Relaxed crystal structures

KAuSe2 (P4/mbm), relaxed in PBE:
{"group": "P4/mbm", "cell": {"a": 7.903, "c": 3.747}, "sites": [["K", "2a", 0, 0, 0], ["Au", "2d", 0, 0.5, 0], ["Se", "4h", 0.1498, 0.6498, 0.5]]}

KRhSe2 (R-3m), relaxed in PBE:
{"group": "R-3m", "cell": {"a": 3.899, "c": 21.336}, "sites": [["K", "3a", 0, 0, 0], ["Rh", "3b", 0, 0, 0.5], ["Se", "6c", 0, 0, 0.2224]]}

KCuHfS3 (Cmcm), relaxed in PBE:
{"group": "Cmcm", "cell": {"a": 3.741, "b": 14.349, "c": 9.781}, "sites": [["K", "4c", 0, 0.7452, 0.25], ["Cu", "4c", 0, 0.4661, 0.25], ["Hf", "4a", 0, 0, 0], ["S", "4c", 0, 0.0632, 0.25], ["S", "8f", 0, 0.381, 0.0518]]}
